Relaxed structures: P212121 BaGeO3(001) on P63/m Si3N4(11-20)

3 cells of BaGeO3(001) on 2 of Si3N4(11-20), with [010] along [0001]; the film is strained by +1.8% and −4.5% in the plane and +1.5% along its normal. The learned potential PET-MAD placed the film on the substrate, for up to three pairs of terminations. DFT then relaxed up to 6 Å on each side of the interface, with the rest of the substrate held and the rest of the film rigid, and the same atoms of each slab alone.

The interface (18 Ba, 18 Ge, 80 N, 54 O and 60 Si atoms), relaxed in r2SCAN+rVV10:
230
Lattice="5.8054 0 0 0 13.1585 0 0 0 51.84" pbc="T T F"
N 2.174 0.31 6.635
N 5.076 0.31 6.635
Si 0.723 1.399 6.627
Si 3.625 1.399 6.627
Si 2.177 12.026 7.453
Si 5.08 12.026 7.453
N 0.725 11.304 7.839
N 3.628 11.304 7.839
N 0.723 2.19 8.133
N 3.626 2.19 8.133
Si 2.175 2.754 8.969
Si 5.078 2.754 8.969
N 0.726 8.762 9.147
N 3.628 8.762 9.147
N 2.178 4.4 9.187
N 5.081 4.4 9.187
Si 0.726 10.371 9.461
Si 3.628 10.371 9.461
N 2.176 11.067 10.138
N 5.079 11.067 10.138
N 2.176 1.888 10.498
N 5.079 1.888 10.498
Si 0.725 7.73 10.496
Si 3.628 7.73 10.496
N 2.176 6.799 10.609
N 5.078 6.799 10.609
Si 2.176 5.08 10.736
Si 5.079 5.08 10.736
Si 0.725 1.514 11.354
Si 3.628 1.514 11.354
N 0.725 4.628 11.606
N 3.627 4.628 11.606
Si 2.177 12.023 11.598
Si 5.079 12.023 11.598
N 0.725 12.953 11.579
N 3.628 12.953 11.579
N 0.725 8.768 11.942
N 3.628 8.768 11.942
Si 2.177 9.241 12.733
Si 5.08 9.241 12.733
N 0.726 2.193 12.95
N 3.628 2.193 12.95
N 2.177 10.965 12.95
N 5.08 10.965 12.95
Si 0.726 3.907 13.165
Si 3.628 3.907 13.165
N 2.177 4.407 13.972
N 5.08 4.407 13.972
Si 0.726 1.149 14.327
Si 3.628 1.149 14.327
N 2.177 8.551 14.32
N 5.08 8.551 14.32
N 2.177 0.201 14.356
N 5.08 0.201 14.356
Si 2.177 11.636 14.542
Si 5.08 11.636 14.542
Si 0.726 8.101 15.156
Si 3.628 8.101 15.156
N 0.726 6.378 15.342
N 3.628 6.378 15.342
Si 2.177 5.43 15.371
Si 5.08 5.43 15.371
N 0.726 11.187 15.378
N 3.628 11.187 15.378
N 0.726 2.172 15.726
N 3.628 2.172 15.726
Si 2.177 2.672 16.533
Si 5.08 2.672 16.533
N 2.177 4.386 16.748
N 5.08 4.386 16.748
N 0.726 8.772 16.748
N 3.628 8.772 16.748
Si 0.726 10.487 16.963
Si 3.628 10.487 16.963
N 2.177 10.986 17.77
N 5.08 10.986 17.77
N 2.177 1.972 18.119
N 5.08 1.972 18.119
Si 0.726 7.729 18.125
Si 3.628 7.729 18.125
N 2.177 6.78 18.154
N 5.08 6.78 18.154
Si 2.177 5.057 18.341
Si 5.08 5.057 18.341
Si 0.726 1.522 18.954
Si 3.628 1.522 18.954
N 0.726 12.958 19.141
N 3.628 12.958 19.141
N 0.726 4.608 19.177
N 3.628 4.608 19.177
Si 2.177 12.009 19.17
Si 5.08 12.009 19.17
N 0.726 8.752 19.524
N 3.628 8.752 19.524
Si 2.177 9.251 20.332
Si 5.08 9.251 20.332
N 3.628 2.189 20.535
N 2.179 10.98 20.548
N 5.078 10.978 20.549
N 0.723 2.181 20.583
Si 0.725 3.912 20.75
Si 3.63 3.907 20.752
N 2.171 4.335 21.583
N 5.087 4.339 21.587
Si 0.714 1.101 21.906
Si 3.626 1.165 21.896
N 2.187 8.613 21.93
N 5.089 8.61 21.925
N 2.182 0.213 21.994
N 5.06 0.202 21.985
Si 2.194 11.632 22.129
Si 5.062 11.623 22.134
N 0.732 6.402 22.801
N 3.634 6.385 22.752
Si 0.735 8.122 22.767
Si 3.641 8.107 22.784
Si 2.184 5.488 22.926
Si 5.085 5.488 22.934
N 3.624 11.224 23.017
N 0.73 11.281 22.987
N 3.627 2.236 23.273
N 0.691 2.006 23.539
Si 2.244 2.959 23.996
Si 4.979 2.983 24.03
N 2.171 4.544 24.328
N 5.11 4.565 24.353
N 3.673 8.635 24.379
N 0.748 8.713 24.35
Si 0.747 10.353 24.416
Si 3.635 10.258 24.479
Si 0.705 1.347 25.267
N 5.093 10.849 25.318
N 2.188 10.83 25.364
N 2.167 2.118 25.585
N 5.069 2.16 25.68
N 0.743 13.04 26.211
Si 3.598 1.647 26.348
Si 2.221 12.106 26.407
Si 5.083 12.106 26.385
N 3.654 13.074 26.391
Ba 0.808 4.93 26.542
Ba 0.328 8.619 26.947
O 2.086 6.973 27.778
O 3.285 2.248 27.867
O 5.157 11.441 27.944
O 2.216 11.623 28.041
O 5.04 6.63 28.212
Ge 3.496 7.172 28.693
Ba 0.943 0.93 28.791
Ge 3.727 11.629 28.966
O 3.734 8.969 29.129
Ge 3.995 3.131 29.207
O 5.7 3.138 29.171
O 3.14 4.632 29.391
O 4.09 0.149 29.504
O 3.221 6.942 30.534
O 3.602 11.051 30.589
O 3.36 2.393 30.714
Ge 3.275 9.224 30.861
Ge 3.383 0.638 31.097
Ge 3.159 5.231 31.098
O 1.696 0.275 31.199
O 1.606 9.243 31.255
Ba 0.294 7.065 31.644
Ba 0.294 2.841 31.948
Ba 0.245 11.289 31.909
O 1.728 4.904 31.96
O 4.526 4.905 32.1
O 4.377 9.054 32.197
O 4.476 0.402 32.389
O 1.418 2.544 34.171
O 1.418 6.93 34.171
O 1.418 11.316 34.171
Ba 3.144 0.326 34.66
Ba 3.144 4.712 34.66
Ba 3.144 9.098 34.66
O 4.441 2.579 35.344
O 4.441 6.965 35.344
O 4.441 11.351 35.344
Ge 0.329 2.294 35.483
Ge 0.329 6.68 35.483
Ge 0.329 11.066 35.483
O 0.472 0.515 35.816
O 0.472 4.901 35.816
O 0.472 9.287 35.816
O 0.893 2.702 37.149
O 0.893 7.088 37.149
O 0.893 11.475 37.149
Ge 1.02 0.093 37.484
Ge 1.02 4.479 37.484
Ge 1.02 8.865 37.484
O 2.719 0.324 37.63
O 2.719 4.71 37.63
O 2.719 9.097 37.63
Ba 4.015 2.491 38.3
Ba 4.015 6.877 38.3
Ba 4.015 11.263 38.3
O 5.738 0.399 38.787
O 5.738 4.785 38.787
O 5.738 9.171 38.787
O 2.84 2.635 40.66
O 2.84 7.021 40.66
O 2.84 11.407 40.66
Ba 1.119 0.521 41.158
Ba 1.119 4.908 41.158
Ba 1.119 9.294 41.158
O 5.616 2.674 41.902
O 5.616 7.06 41.902
O 5.616 11.446 41.902
Ge 3.906 2.933 41.981
Ge 3.906 7.319 41.981
Ge 3.906 11.706 41.981
O 3.734 0.321 42.277
O 3.734 4.707 42.277
O 3.734 9.093 42.277
O 3.338 2.511 43.633
O 3.338 6.897 43.633
O 3.338 11.284 43.633
Ge 3.269 0.719 43.995
Ge 3.269 5.105 43.995
Ge 3.269 9.492 43.995
O 1.577 0.466 44.179
O 1.577 4.852 44.179
O 1.577 9.239 44.179
Ba 0.212 2.704 44.721
Ba 0.212 7.09 44.721
Ba 0.212 11.477 44.721
O 4.513 0.461 45.135
O 4.513 4.847 45.135
O 4.513 9.234 45.135

The strained slab of P212121 BaGeO3(001) alone (18 Ba, 18 Ge and 54 O atoms), relaxed in r2SCAN+rVV10:
90
Lattice="5.8054 0 0 0 13.1585 0 0 0 30.72" pbc="T T F"
O 2.763 2.665 6.691
O 2.764 7.051 6.691
O 2.763 11.438 6.691
Ba 1.236 0.522 7.13
Ba 1.237 4.909 7.13
Ba 1.237 9.294 7.13
O 5.686 2.675 7.68
O 5.686 7.06 7.681
O 5.686 11.446 7.679
Ge 3.99 2.925 7.849
Ge 3.991 7.311 7.85
Ge 3.991 11.697 7.849
O 3.912 0.329 8.214
O 3.91 4.716 8.214
O 3.911 9.102 8.214
O 3.508 2.527 9.56
O 3.508 6.913 9.56
O 3.508 11.3 9.56
O 1.627 0.494 9.935
Ge 3.336 0.753 9.864
O 1.626 4.88 9.936
Ge 3.336 5.139 9.865
O 1.627 9.267 9.936
Ge 3.336 9.526 9.864
Ba 0.316 2.731 10.685
Ba 0.316 7.117 10.685
Ba 0.316 11.503 10.685
O 4.407 0.46 11.183
O 4.407 4.846 11.183
O 4.407 9.233 11.183
O 1.501 2.55 13.05
O 1.501 6.936 13.05
O 1.501 11.322 13.05
Ba 3.228 0.332 13.539
Ba 3.228 4.718 13.539
Ba 3.228 9.104 13.539
O 4.524 2.585 14.223
O 4.524 6.971 14.223
O 4.524 11.357 14.223
Ge 0.413 2.3 14.363
Ge 0.413 6.686 14.363
Ge 0.413 11.072 14.363
O 0.555 0.521 14.695
O 0.555 4.907 14.695
O 0.555 9.293 14.695
O 0.977 2.708 16.028
O 0.977 7.094 16.028
O 0.977 11.481 16.028
Ge 1.103 0.099 16.363
Ge 1.103 4.485 16.363
Ge 1.103 8.871 16.363
O 2.803 0.33 16.509
O 2.803 4.716 16.509
O 2.803 9.102 16.509
Ba 4.099 2.497 17.179
Ba 4.099 6.883 17.179
Ba 4.099 11.269 17.179
O 0.016 0.405 17.666
O 0.016 4.791 17.666
O 0.016 9.177 17.666
O 2.923 2.641 19.54
O 2.923 7.027 19.54
O 2.923 11.413 19.54
Ba 1.203 0.527 20.037
Ba 1.203 4.914 20.037
Ba 1.203 9.3 20.037
O 5.699 2.68 20.782
O 5.699 7.066 20.782
O 5.699 11.452 20.782
Ge 3.99 2.939 20.86
Ge 3.99 7.325 20.86
Ge 3.99 11.712 20.86
O 3.817 0.327 21.156
O 3.817 4.713 21.156
O 3.817 9.099 21.156
O 3.421 2.517 22.513
O 3.421 6.903 22.513
O 3.421 11.29 22.513
Ge 3.352 0.725 22.874
Ge 3.352 5.111 22.874
Ge 3.352 9.498 22.874
O 1.66 0.472 23.058
O 1.66 4.858 23.058
O 1.66 9.245 23.058
Ba 0.296 2.71 23.6
Ba 0.296 7.096 23.6
Ba 0.296 11.483 23.6
O 4.596 0.467 24.014
O 4.596 4.853 24.014
O 4.596 9.24 24.014

The interface (18 Ba, 18 Ge, 80 N, 54 O and 60 Si atoms), relaxed in r2SCAN+rVV10:
230
Lattice="5.8054 0 0 0 13.1585 0 0 0 51.84" pbc="T T F"
N 2.175 8.691 6.666
N 5.078 8.691 6.666
Si 0.724 8.297 7.244
Si 3.627 8.297 7.244
N 0.724 6.361 7.53
N 3.627 6.361 7.53
Si 2.176 5.62 7.945
Si 5.078 5.62 7.945
N 0.724 2.195 7.968
N 3.627 2.195 7.968
Si 2.176 2.518 8.642
Si 5.078 2.518 8.642
N 2.175 4.357 9.004
N 5.078 4.357 9.004
N 0.725 8.643 9.088
N 3.627 8.643 9.088
Si 0.727 10.052 9.941
Si 3.63 10.052 9.941
N 2.178 10.934 10.141
N 5.081 10.934 10.141
N 2.176 2.006 10.398
N 5.079 2.006 10.398
Si 0.727 7.56 10.383
Si 3.63 7.56 10.383
N 2.179 6.654 10.508
N 5.081 6.654 10.508
Si 2.177 4.881 10.609
Si 5.079 4.881 10.609
Si 0.725 1.583 11.193
Si 3.627 1.583 11.193
N 0.724 12.981 11.419
N 3.627 12.981 11.419
N 0.725 4.542 11.455
N 3.628 4.542 11.455
Si 2.176 12.086 11.487
Si 5.079 12.086 11.487
N 0.727 8.869 11.672
N 3.63 8.869 11.672
Si 2.178 9.284 12.632
Si 5.081 9.284 12.632
N 0.726 2.193 12.827
N 3.628 2.193 12.827
N 2.177 10.965 12.827
N 5.08 10.965 12.827
Si 0.726 3.907 13.042
Si 3.628 3.907 13.042
N 2.177 4.407 13.849
N 5.08 4.407 13.849
N 2.177 0.201 14.233
N 5.08 0.201 14.233
Si 0.726 1.149 14.204
Si 3.628 1.149 14.204
N 2.177 8.551 14.197
N 5.08 8.551 14.197
Si 2.177 11.636 14.419
Si 5.08 11.636 14.419
Si 0.726 8.101 15.033
Si 3.628 8.101 15.033
Si 2.177 5.43 15.248
Si 5.08 5.43 15.248
N 0.726 6.378 15.219
N 3.628 6.378 15.219
N 0.726 11.187 15.255
N 3.628 11.187 15.255
N 0.726 2.172 15.603
N 3.628 2.172 15.603
Si 2.177 2.672 16.41
Si 5.08 2.672 16.41
N 2.177 4.386 16.625
N 5.08 4.386 16.625
N 0.726 8.772 16.625
N 3.628 8.772 16.625
Si 0.726 10.487 16.84
Si 3.628 10.487 16.84
N 2.177 10.986 17.647
N 5.08 10.986 17.647
N 2.177 1.972 17.995
N 5.08 1.972 17.995
N 2.177 6.78 18.031
N 5.08 6.78 18.031
Si 0.726 7.729 18.002
Si 3.628 7.729 18.002
Si 2.177 5.057 18.218
Si 5.08 5.057 18.218
Si 0.726 1.522 18.831
Si 3.628 1.522 18.831
Si 2.177 12.009 19.047
Si 5.08 12.009 19.047
N 0.726 12.958 19.018
N 3.628 12.958 19.018
N 0.726 4.608 19.053
N 3.628 4.608 19.053
N 0.726 8.752 19.401
N 3.628 8.752 19.401
Si 2.177 9.251 20.209
Si 5.08 9.251 20.209
N 0.725 2.167 20.412
N 3.627 2.167 20.412
N 2.176 10.966 20.397
N 5.077 10.965 20.398
Si 0.732 3.854 20.603
Si 3.622 3.854 20.602
N 5.079 4.269 21.533
N 2.177 4.267 21.558
N 2.175 0.159 21.806
N 5.078 0.157 21.806
Si 0.724 1.045 21.756
Si 3.627 1.046 21.757
N 2.177 8.696 21.834
N 5.079 8.688 21.833
Si 2.175 11.552 22.049
Si 5.073 11.551 22.052
N 0.731 6.547 22.629
N 3.626 6.548 22.636
Si 0.726 8.33 22.717
Si 3.627 8.335 22.721
Si 5.081 5.687 22.783
N 0.722 11.155 22.845
Si 2.178 5.678 22.862
N 3.622 11.155 22.854
N 0.722 2.231 23.063
N 3.63 2.232 23.065
Si 2.176 3.133 23.209
Si 5.08 3.14 23.179
N 5.09 4.544 24.02
N 2.176 4.515 24.084
N 0.726 8.832 24.33
N 3.625 8.832 24.336
Si 0.737 10.639 24.597
Si 3.599 10.641 24.621
N 2.161 11.08 25.313
N 5.074 11.071 25.271
N 2.18 6.744 25.55
N 5.092 6.793 25.608
Si 0.753 7.724 25.637
Si 3.617 7.71 25.63
Si 5.091 5.005 25.721
Si 2.182 4.975 25.841
N 0.7 4.504 26.441
N 3.67 4.491 26.415
O 0.812 8.443 27.193
O 3.575 8.373 27.192
Ba 5.41 11.431 27.833
O 1.094 0.529 27.876
Ba 5.062 2.411 27.892
Ge 2.197 8.252 28.317
Ba 5.039 6.226 28.567
Ge 2.323 0.025 28.944
O 4.04 0.244 28.943
O 2.251 11.366 28.879
O 2.088 6.665 29.154
O 0.462 4.14 29.33
O 3.713 4.303 29.282
Ge 2.108 3.968 29.718
O 2.456 9.066 29.825
O 2.305 2.212 29.89
Ge 1.859 10.696 30.499
O 0.13 10.611 30.606
O 1.767 13.048 30.724
Ge 1.677 6.52 31.016
O 5.762 6.699 31.037
O 2.066 4.793 31.353
Ge 1.893 1.522 31.46
Ba 4.829 4.074 31.822
Ba 4.77 12.88 31.752
Ba 4.568 8.813 31.949
O 2.798 10.798 31.957
O 0.366 1.958 32.072
O 2.544 7.308 32.253
O 3.219 1.737 32.531
O 5.798 4.344 34.222
O 5.798 8.73 34.222
O 5.798 13.117 34.222
Ba 1.719 2.176 34.71
Ba 1.719 6.562 34.71
Ba 1.719 10.949 34.71
O 3.015 4.309 35.395
O 3.015 8.695 35.395
O 3.015 13.082 35.395
Ge 4.71 0.208 35.534
Ge 4.71 4.595 35.534
Ge 4.71 8.981 35.534
O 4.852 1.987 35.867
O 4.852 6.373 35.867
O 4.852 10.759 35.867
O 5.273 4.186 37.199
O 5.273 8.572 37.199
O 5.273 12.958 37.199
Ge 5.4 2.409 37.535
Ge 5.4 6.796 37.535
Ge 5.4 11.182 37.535
O 1.294 2.178 37.681
O 1.294 6.564 37.681
O 1.294 10.95 37.681
Ba 2.59 0.011 38.351
Ba 2.59 4.397 38.351
Ba 2.59 8.784 38.351
O 4.312 2.103 38.837
O 4.312 6.489 38.837
O 4.312 10.876 38.837
O 1.415 4.254 40.711
O 1.415 8.64 40.711
O 1.415 13.026 40.711
Ba 5.499 1.981 41.208
Ba 5.499 6.367 41.208
Ba 5.499 10.753 41.208
Ge 2.481 3.955 42.032
O 4.191 4.215 41.953
Ge 2.481 8.341 42.032
O 4.191 8.601 41.953
Ge 2.481 12.727 42.032
O 4.191 12.987 41.953
O 2.308 2.182 42.327
O 2.308 6.568 42.327
O 2.308 10.954 42.327
O 1.912 4.377 43.684
O 1.912 8.763 43.684
O 1.912 13.149 43.684
Ge 1.844 1.783 44.045
Ge 1.844 6.169 44.045
Ge 1.844 10.555 44.045
O 0.151 2.036 44.229
O 0.151 6.422 44.229
O 0.151 10.808 44.229
Ba 4.592 4.184 44.772
Ba 4.592 8.57 44.772
Ba 4.592 12.956 44.772
O 3.087 2.041 45.185
O 3.087 6.427 45.185
O 3.087 10.813 45.185
